Relaxed structures from a DFT study of C on O's site next to interstitial H in Al2O3 (R-3c)

They can include metastable forms, forms that only their symmetry keeps from distorting, and reference structures, such as a clean host or a free molecule. Many lattices were held, and may come from another functional. Learned potentials proposed many of the starting structures, and made any amorphous part.

A supercell with the defect (32 Al, 1 C, 1 H and 47 O atoms, charge -1), relaxed in r2SCAN:
81
Lattice="4.7596 8.2438 0 9.5191 0 0 4.7596 -2.7479 -8.6642" pbc="T T T"
Al 9.539 -0.008 -8.439
Al 14.29 -0.001 -8.413
Al 11.899 4.116 -8.432
Al 16.662 4.102 -8.406
O 5.671 -1.43 -7.659
O 7.904 -0.128 -7.667
O 10.452 -1.382 -7.587
O 12.637 -0.117 -7.57
O 10.261 1.484 -7.595
O 15.008 1.495 -7.586
O 8.065 2.727 -7.575
O 12.819 2.748 -7.586
O 10.246 4.003 -7.588
O 15.004 4.013 -7.585
O 12.634 5.593 -7.593
O 17.384 5.598 -7.583
Al 7.17 1.301 -6.698
Al 11.9 1.378 -6.735
Al 9.512 5.493 -6.735
Al 14.282 5.492 -6.735
Al 7.129 -1.403 -6.333
Al 11.886 -1.378 -6.256
Al 9.524 2.757 -6.258
Al 14.3 2.737 -6.249
O 3.979 -1.531 -5.402
O 8.822 -1.502 -5.436
C 6.41 0.069 -5.384
O 11.166 0.112 -5.417
O 8.674 1.412 -5.404
O 13.316 1.402 -5.41
O 11.17 2.643 -5.419
O 6.409 2.715 -5.41
O 8.789 4.231 -5.414
O 13.549 4.231 -5.416
O 10.965 5.45 -5.441
O 15.736 5.498 -5.414
H 6.947 -0.535 -4.668
Al 4.708 -0.005 -4.598
Al 9.506 0.012 -4.575
Al 7.145 4.142 -4.57
Al 11.896 4.122 -4.582
Al 7.075 1.404 -4.101
Al 11.888 1.386 -4.097
Al 9.523 5.5 -4.094
Al 14.276 5.504 -4.101
O 3.29 0.001 -3.261
O 12.618 5.4 -3.256
O 15.01 6.982 -3.252
O 8.094 0.02 -3.189
O 5.464 1.298 -3.172
O 10.261 1.268 -3.237
O 7.858 2.87 -3.24
O 12.617 2.875 -3.249
O 5.674 4.14 -3.236
O 10.435 4.122 -3.248
O 7.866 5.382 -3.243
O 10.219 6.947 -3.178
Al 9.511 2.747 -2.406
Al 4.747 2.765 -2.399
Al 7.14 6.871 -2.41
Al 11.897 6.877 -2.38
Al 4.768 0.006 -1.935
Al 9.52 0.001 -1.922
Al 7.138 4.122 -1.925
Al 11.893 4.128 -1.932
O 1.659 -0.12 -1.1
O 6.416 -0.12 -1.067
O 4.03 1.479 -1.092
O 8.79 1.494 -1.081
O 6.225 2.756 -1.063
O 10.973 2.754 -1.095
O 4.036 4.016 -1.102
O 8.79 4.012 -1.081
O 6.41 5.608 -1.083
O 11.179 5.601 -1.068
O 8.593 6.871 -1.078
O 13.363 6.862 -1.069
Al 2.386 1.378 -0.271
Al 7.149 1.367 -0.237
Al 4.759 5.487 -0.233
Al 9.52 5.495 -0.233

A supercell with the defect (32 Al, 1 C, 1 H and 47 O atoms, charge -1), relaxed in HSE06:
81
Lattice="4.7596 8.2438 0 9.5191 0 0 4.7596 -2.7479 -8.6642" pbc="T T T"
Al 9.539 -0.008 -8.438
Al 14.29 -0.001 -8.411
Al 11.898 4.116 -8.431
Al 16.662 4.102 -8.404
O 5.67 -1.429 -7.658
O 7.905 -0.13 -7.668
O 10.452 -1.382 -7.587
O 12.636 -0.117 -7.571
O 10.261 1.484 -7.596
O 15.007 1.495 -7.585
O 8.065 2.726 -7.574
O 12.819 2.749 -7.586
O 10.245 4.002 -7.588
O 15.004 4.013 -7.585
O 12.633 5.593 -7.592
O 17.383 5.598 -7.584
Al 7.171 1.3 -6.698
Al 11.9 1.379 -6.737
Al 9.511 5.493 -6.735
Al 14.282 5.491 -6.735
Al 7.128 -1.405 -6.333
Al 11.884 -1.378 -6.256
Al 9.524 2.757 -6.257
Al 14.301 2.737 -6.248
O 3.978 -1.532 -5.404
O 8.822 -1.503 -5.435
C 6.412 0.069 -5.382
O 11.166 0.113 -5.418
O 8.674 1.413 -5.404
O 13.315 1.403 -5.411
O 11.17 2.643 -5.419
O 6.409 2.716 -5.409
O 8.789 4.231 -5.414
O 13.549 4.231 -5.416
O 10.964 5.449 -5.439
O 15.735 5.499 -5.414
H 6.955 -0.53 -4.663
Al 4.707 -0.006 -4.602
Al 9.506 0.012 -4.576
Al 7.144 4.143 -4.571
Al 11.896 4.122 -4.583
Al 7.075 1.407 -4.1
Al 11.888 1.386 -4.096
Al 9.523 5.5 -4.093
Al 14.276 5.504 -4.099
O 3.291 0 -3.264
O 12.618 5.399 -3.255
O 15.01 6.982 -3.252
O 8.095 0.019 -3.189
O 5.463 1.299 -3.172
O 10.261 1.268 -3.237
O 7.858 2.87 -3.239
O 12.616 2.875 -3.249
O 5.674 4.14 -3.236
O 10.435 4.122 -3.247
O 7.866 5.382 -3.243
O 10.221 6.947 -3.179
Al 9.511 2.747 -2.407
Al 4.747 2.765 -2.4
Al 7.14 6.871 -2.412
Al 11.897 6.877 -2.381
Al 4.768 0.006 -1.936
Al 9.519 0 -1.922
Al 7.138 4.122 -1.924
Al 11.892 4.127 -1.931
O 1.659 -0.12 -1.1
O 6.417 -0.12 -1.068
O 4.03 1.478 -1.093
O 8.79 1.493 -1.081
O 6.225 2.756 -1.063
O 10.973 2.754 -1.094
O 4.036 4.015 -1.102
O 8.79 4.012 -1.081
O 6.41 5.608 -1.083
O 11.179 5.601 -1.068
O 8.592 6.872 -1.078
O 13.363 6.861 -1.069
Al 2.387 1.379 -0.272
Al 7.149 1.366 -0.239
Al 4.759 5.487 -0.234
Al 9.519 5.495 -0.234

A supercell with the defect (32 Al, 1 C, 1 H and 47 O atoms, charge -1), relaxed in PBEsol:
81
Lattice="4.7596 8.2438 0 9.5191 0 0 4.7596 -2.7479 -8.6642" pbc="T T T"
Al 9.538 -0.007 -8.438
Al 14.291 0 -8.41
Al 11.898 4.116 -8.43
Al 16.662 4.102 -8.403
O 5.671 -1.431 -7.662
O 7.902 -0.129 -7.668
O 10.452 -1.381 -7.588
O 12.635 -0.118 -7.57
O 10.26 1.485 -7.595
O 15.009 1.496 -7.585
O 8.066 2.726 -7.574
O 12.821 2.748 -7.585
O 10.244 4.003 -7.588
O 15.003 4.012 -7.585
O 12.634 5.594 -7.595
O 17.383 5.6 -7.583
Al 7.169 1.302 -6.697
Al 11.9 1.378 -6.737
Al 9.512 5.495 -6.736
Al 14.282 5.491 -6.738
Al 7.13 -1.404 -6.334
Al 11.885 -1.377 -6.255
Al 9.524 2.758 -6.257
Al 14.3 2.736 -6.248
O 3.979 -1.532 -5.402
O 8.821 -1.503 -5.436
C 6.413 0.068 -5.382
O 11.165 0.114 -5.417
O 8.672 1.415 -5.4
O 13.315 1.402 -5.41
O 11.171 2.642 -5.42
O 6.413 2.713 -5.414
O 8.79 4.233 -5.415
O 13.55 4.232 -5.417
O 10.965 5.45 -5.442
O 15.734 5.499 -5.414
H 6.95 -0.543 -4.649
Al 4.71 -0.004 -4.599
Al 9.504 0.011 -4.576
Al 7.145 4.143 -4.572
Al 11.897 4.122 -4.584
Al 7.078 1.405 -4.101
Al 11.887 1.385 -4.094
Al 9.524 5.501 -4.093
Al 14.276 5.503 -4.1
O 3.291 0.001 -3.261
O 12.617 5.398 -3.256
O 15.008 6.983 -3.252
O 8.093 0.022 -3.189
O 5.463 1.295 -3.174
O 10.259 1.266 -3.235
O 7.857 2.871 -3.24
O 12.616 2.876 -3.249
O 5.676 4.139 -3.238
O 10.437 4.122 -3.249
O 7.866 5.381 -3.243
O 10.218 6.947 -3.178
Al 9.511 2.747 -2.409
Al 4.748 2.765 -2.401
Al 7.14 6.87 -2.413
Al 11.896 6.877 -2.382
Al 4.767 0.005 -1.933
Al 9.521 0.001 -1.919
Al 7.139 4.122 -1.923
Al 11.893 4.127 -1.93
O 1.661 -0.122 -1.1
O 6.415 -0.121 -1.067
O 4.031 1.481 -1.093
O 8.79 1.495 -1.082
O 6.225 2.756 -1.065
O 10.972 2.754 -1.095
O 4.037 4.015 -1.102
O 8.791 4.01 -1.081
O 6.41 5.609 -1.084
O 11.18 5.601 -1.068
O 8.591 6.871 -1.078
O 13.361 6.863 -1.069
Al 2.386 1.378 -0.274
Al 7.148 1.367 -0.24
Al 4.759 5.487 -0.235
Al 9.52 5.495 -0.235

A supercell with the defect (32 Al, 1 C, 1 H and 47 O atoms, charge -1), relaxed in RPBE:
81
Lattice="4.7596 8.2438 0 9.5191 0 0 4.7596 -2.7479 -8.6642" pbc="T T T"
Al 9.539 -0.007 -8.437
Al 14.291 0 -8.409
Al 11.898 4.116 -8.43
Al 16.662 4.101 -8.403
O 5.666 -1.43 -7.659
O 7.904 -0.125 -7.666
O 10.448 -1.381 -7.587
O 12.638 -0.114 -7.57
O 10.262 1.481 -7.595
O 15.012 1.492 -7.584
O 8.061 2.725 -7.574
O 12.817 2.748 -7.585
O 10.246 4.006 -7.588
O 15.005 4.015 -7.585
O 12.636 5.591 -7.594
O 17.385 5.596 -7.583
Al 7.168 1.3 -6.695
Al 11.9 1.378 -6.736
Al 9.512 5.495 -6.736
Al 14.282 5.491 -6.737
Al 7.129 -1.401 -6.332
Al 11.885 -1.377 -6.255
Al 9.524 2.758 -6.257
Al 14.3 2.736 -6.248
O 3.979 -1.527 -5.403
O 8.819 -1.499 -5.436
C 6.411 0.067 -5.383
O 11.163 0.11 -5.417
O 8.674 1.414 -5.4
O 13.32 1.402 -5.41
O 11.169 2.645 -5.42
O 6.41 2.715 -5.413
O 8.788 4.229 -5.415
O 13.548 4.228 -5.417
O 10.969 5.451 -5.441
O 15.738 5.499 -5.414
H 6.95 -0.539 -4.658
Al 4.712 -0.004 -4.6
Al 9.504 0.011 -4.576
Al 7.145 4.142 -4.571
Al 11.897 4.122 -4.584
Al 7.077 1.402 -4.103
Al 11.888 1.385 -4.094
Al 9.524 5.501 -4.094
Al 14.276 5.503 -4.1
O 3.288 0 -3.261
O 12.62 5.402 -3.257
O 15.01 6.98 -3.251
O 8.09 0.023 -3.188
O 5.466 1.297 -3.176
O 10.262 1.27 -3.235
O 7.859 2.866 -3.241
O 12.619 2.872 -3.249
O 5.672 4.139 -3.238
O 10.433 4.122 -3.249
O 7.868 5.385 -3.243
O 10.221 6.944 -3.179
Al 9.511 2.747 -2.408
Al 4.748 2.764 -2.402
Al 7.14 6.87 -2.413
Al 11.897 6.878 -2.383
Al 4.767 0.005 -1.934
Al 9.521 0.001 -1.919
Al 7.139 4.122 -1.924
Al 11.893 4.128 -1.93
O 1.659 -0.118 -1.099
O 6.413 -0.118 -1.067
O 4.029 1.477 -1.093
O 8.789 1.491 -1.081
O 6.229 2.756 -1.065
O 10.976 2.754 -1.094
O 4.035 4.019 -1.102
O 8.789 4.014 -1.08
O 6.408 5.605 -1.084
O 11.178 5.598 -1.068
O 8.596 6.871 -1.078
O 13.365 6.863 -1.069
Al 2.386 1.379 -0.273
Al 7.148 1.366 -0.24
Al 4.759 5.487 -0.235
Al 9.52 5.495 -0.235
